Relaxed point defects in HfNb4SbSi2 (C2/m)

Each is one defect in a periodic cell, named by the atoms that it adds and removes. Nearby atoms may have rearranged, and its site needn't be the most stable one. Unless it was free, the lattice is the bulk crystal's, which may come from another functional.

One Hf vacancy (Hf7Nb32Sb8Si16), relaxed in r2SCAN:
63
Lattice="0 -9.564 0 -9.4945 4.782 6.0715 -19.0826 19.1281 -0.145" pbc="T T T"
Nb -11.921 2.389 -0.08
Si -10.778 4.782 -0.053
Si -14.307 6.036 -0.102
Nb -11.921 7.175 -0.08
Si -13.102 9.564 -0.1
Si -14.307 13.092 -0.102
Si -6.012 0 -0.043
Si -15.634 9.564 0.048
Si -19.006 10.783 -0.005
Si -19.006 17.909 -0.005
Nb -14.278 7.982 1.638
Nb -11.123 9.564 1.637
Nb -14.278 11.146 1.638
Nb -19.091 12.825 1.606
Nb -15.883 14.346 1.644
Nb -19.091 15.867 1.606
Nb -20.729 19.128 1.554
Nb -4.762 -1.555 1.702
Hf -8.019 0 1.735
Nb -4.762 1.555 1.702
Nb -9.521 3.228 1.677
Hf -12.79 4.782 1.71
Nb -6.351 4.782 1.659
Nb -9.521 6.336 1.677
Hf -3.261 -4.782 1.765
Sb -16.749 7.25 2.847
Sb -16.749 11.878 2.847
Sb -21.452 11.922 2.913
Sb -21.452 16.77 2.913
Sb -7.129 -2.432 3.027
Sb -11.891 2.368 3.002
Sb -7.129 2.432 3.027
Sb -11.891 7.196 3.002
Hf -15.781 9.564 4.192
Nb -23.825 12.805 4.232
Hf -20.566 14.346 4.202
Nb -23.825 15.887 4.232
Hf -25.324 19.128 4.167
Nb -12.696 0 4.317
Nb -14.315 3.229 4.263
Nb -17.434 4.782 4.259
Hf -10.948 4.782 4.307
Nb -14.315 6.335 4.263
Nb -19.069 7.985 4.291
Nb -22.226 9.564 4.267
Nb -19.069 11.143 4.291
Nb -7.872 -4.782 4.411
Nb -9.503 -1.585 4.354
Nb -9.503 1.585 4.354
Nb -26.172 16.756 5.939
Si -27.335 19.128 5.93
Nb -26.172 21.5 5.939
Si -14.27 1.266 6.019
Nb -11.873 2.398 6.048
Si -13.04 4.782 6.004
Si -19.03 6.038 5.995
Nb -16.653 7.171 5.998
Nb -11.873 7.166 6.048
Si -14.27 8.298 6.019
Si -17.803 9.564 5.984
Nb -16.653 11.957 5.998
Si -19.03 13.09 5.995
Si -10.736 0 6.059

One Nb vacancy (Hf8Nb31Sb8Si16), relaxed in r2SCAN:
63
Lattice="0 -9.564 0 -9.4945 4.782 6.0715 -19.0826 19.1281 -0.145" pbc="T T T"
Si -14.315 6.037 -0.107
Nb -16.699 7.176 -0.124
Si -15.52 9.564 -0.115
Nb -16.699 11.952 -0.124
Si -14.315 13.092 -0.107
Si -17.844 14.346 -0.124
Si -9.604 1.235 -0.003
Si -9.604 8.329 -0.003
Si -12.984 9.564 0.013
Nb -14.316 7.988 1.621
Nb -14.316 11.14 1.621
Nb -19.072 12.791 1.609
Nb -15.893 14.346 1.603
Nb -19.072 15.901 1.609
Nb -20.663 19.128 1.559
Nb -4.767 -1.553 1.701
Hf -8.025 0 1.75
Nb -4.767 1.553 1.701
Nb -9.518 3.254 1.663
Hf -12.792 4.782 1.73
Nb -6.355 4.782 1.661
Nb -9.518 6.31 1.663
Hf -17.562 9.564 1.658
Hf -3.261 -4.782 1.762
Sb -11.835 2.2 2.872
Sb -11.835 7.365 2.872
Sb -21.448 11.919 2.911
Sb -21.448 16.773 2.911
Sb -7.127 -2.437 3.017
Sb -7.127 2.437 3.017
Sb -16.667 7.13 2.954
Sb -16.667 11.998 2.954
Hf -11.033 4.782 4.239
Nb -19.036 7.991 4.249
Hf -15.778 9.564 4.222
Nb -19.036 11.137 4.249
Nb -23.813 12.796 4.221
Hf -20.578 14.346 4.206
Nb -23.813 15.896 4.221
Hf -25.329 19.128 4.153
Nb -14.223 3.218 4.266
Nb -17.478 4.782 4.3
Nb -14.223 6.346 4.266
Nb -22.223 9.564 4.265
Nb -7.905 -4.782 4.375
Nb -9.464 -1.581 4.362
Nb -12.711 0 4.373
Nb -9.464 1.581 4.362
Si -14.273 1.266 6.031
Nb -11.883 2.395 6.049
Si -15.504 4.782 6.017
Si -13.028 4.782 6.03
Nb -16.664 7.164 6.005
Nb -11.883 7.169 6.049
Si -14.273 8.298 6.031
Si -20.271 9.564 5.989
Si -17.796 9.564 5.977
Nb -21.434 11.931 5.952
Nb -16.664 11.964 6.005
Nb -21.434 16.761 5.952
Si -9.503 -3.524 6.067
Si -10.725 0 6.056
Si -9.503 3.524 6.067

One Si vacancy (Hf8Nb32Sb8Si15), relaxed in r2SCAN:
63
Lattice="0 -9.564 0 -9.4945 4.782 6.0715 -19.0826 19.1281 -0.145" pbc="T T T"
Si -9.541 1.256 -0.072
Nb -11.923 2.391 -0.086
Si -10.772 4.788 -0.073
Si -14.306 6.043 -0.109
Nb -11.925 7.175 -0.091
Nb -7.158 7.175 -0.054
Si -9.541 8.298 -0.072
Si -15.566 9.584 -0.096
Si -14.318 13.081 -0.099
Nb -16.698 16.727 -0.126
Nb -2.356 -7.178 -0.004
Si -1.234 -4.81 -0.001
Si -4.777 -3.521 -0.036
Si 0 -1.24 0
Si -6.001 -0.001 -0.036
Nb -14.306 8.008 1.633
Hf -17.645 9.607 1.619
Nb -11.131 9.571 1.639
Nb -14.288 11.122 1.641
Nb -19.075 12.763 1.602
Nb -15.891 14.359 1.6
Nb -19.074 15.874 1.589
Nb -20.674 19.111 1.556
Nb -4.753 -1.552 1.71
Hf -8.021 -0.008 1.74
Nb -4.774 1.56 1.703
Nb -9.529 3.223 1.661
Hf -12.785 4.79 1.704
Nb -6.351 4.776 1.672
Nb -9.528 6.342 1.691
Hf -3.257 -4.785 1.764
Sb -16.694 7.166 2.922
Sb -21.448 11.904 2.891
Sb -16.673 11.993 2.923
Sb -21.435 16.77 2.901
Sb -7.129 -2.442 3.036
Sb -11.883 2.384 3.004
Sb -7.142 2.424 3.026
Sb -11.904 7.211 3.003
Hf -15.792 9.572 4.223
Nb -19.049 11.124 4.235
Nb -23.824 12.795 4.216
Hf -20.556 14.338 4.186
Nb -23.803 15.906 4.224
Hf -25.32 19.125 4.162
Nb -9.502 -1.583 4.324
Nb -12.686 0.013 4.327
Nb -9.504 1.528 4.337
Nb -14.271 3.226 4.293
Nb -17.447 4.789 4.288
Hf -10.932 4.825 4.308
Nb -14.289 6.34 4.286
Nb -19.048 8.005 4.265
Nb -22.226 9.558 4.255
Nb -7.903 -4.799 4.371
Nb -26.221 16.732 5.931
Si -27.343 19.1 5.927
Si -13.011 4.802 6.023
Nb -16.654 7.173 6.013
Si -14.259 8.299 6.026
Si -17.805 9.57 6
Si -22.576 14.345 5.963
Nb -11.879 2.381 6.052

One Sb vacancy (Hf8Nb32Sb7Si16), relaxed in r2SCAN:
63
Lattice="0 -9.564 0 -9.4945 4.782 6.0715 -19.0826 19.1281 -0.145" pbc="T T T"
Nb -11.931 7.176 -0.061
Si -19.088 10.84 -0.13
Nb -16.689 11.956 -0.118
Si -17.867 14.328 -0.118
Si -19.111 17.888 -0.103
Si -1.247 -4.794 0.018
Si -4.75 -3.542 -0.004
Nb -2.386 -2.395 0.012
Si -5.979 0.027 0.001
Si -3.517 0.011 -0.012
Nb -7.169 2.397 -0.048
Si -4.767 3.497 -0.028
Nb -14.306 8.006 1.642
Nb -11.123 9.565 1.631
Nb -14.302 11.129 1.624
Nb -19.128 12.761 1.645
Nb -15.88 14.34 1.591
Nb -19.085 15.9 1.609
Nb -20.677 19.259 1.648
Nb -4.754 -1.561 1.714
Hf -8.039 0.004 1.73
Nb -9.531 3.221 1.658
Hf -12.797 4.779 1.694
Nb -6.377 4.779 1.659
Nb -9.528 6.338 1.676
Hf -17.544 9.571 1.657
Hf -3.251 -4.891 1.824
Nb -4.658 1.577 1.787
Sb -16.68 7.134 2.944
Sb -21.444 16.779 2.909
Sb -7.127 -2.43 3.019
Sb -11.903 2.353 2.981
Sb -7.121 2.428 3.011
Sb -11.903 7.209 2.981
Sb -16.685 11.992 2.952
Hf -20.555 14.237 4.139
Nb -19.053 8.003 4.249
Hf -15.767 9.568 4.233
Nb -22.212 9.695 4.17
Nb -19.149 11.141 4.176
Nb -23.76 12.761 4.173
Nb -23.804 15.9 4.209
Hf -25.345 19.135 4.161
Nb -9.501 -1.558 4.321
Nb -12.683 0.001 4.332
Nb -9.504 1.565 4.339
Nb -14.275 3.221 4.305
Nb -17.43 4.779 4.304
Hf -11.01 4.779 4.269
Nb -14.279 6.338 4.287
Nb -7.927 -4.788 4.372
Si -23.801 10.84 5.947
Si -25.022 14.328 5.936
Si -22.559 14.334 5.944
Si -23.778 17.888 5.921
Nb -26.2 21.52 5.936
Nb -16.637 2.397 6.011
Si -19.057 6.022 5.967
Nb -11.876 7.176 6.024
Si -20.29 9.575 5.975
Si -17.828 9.591 5.962
Si -19.039 13.061 5.99
Nb -21.421 16.733 5.951
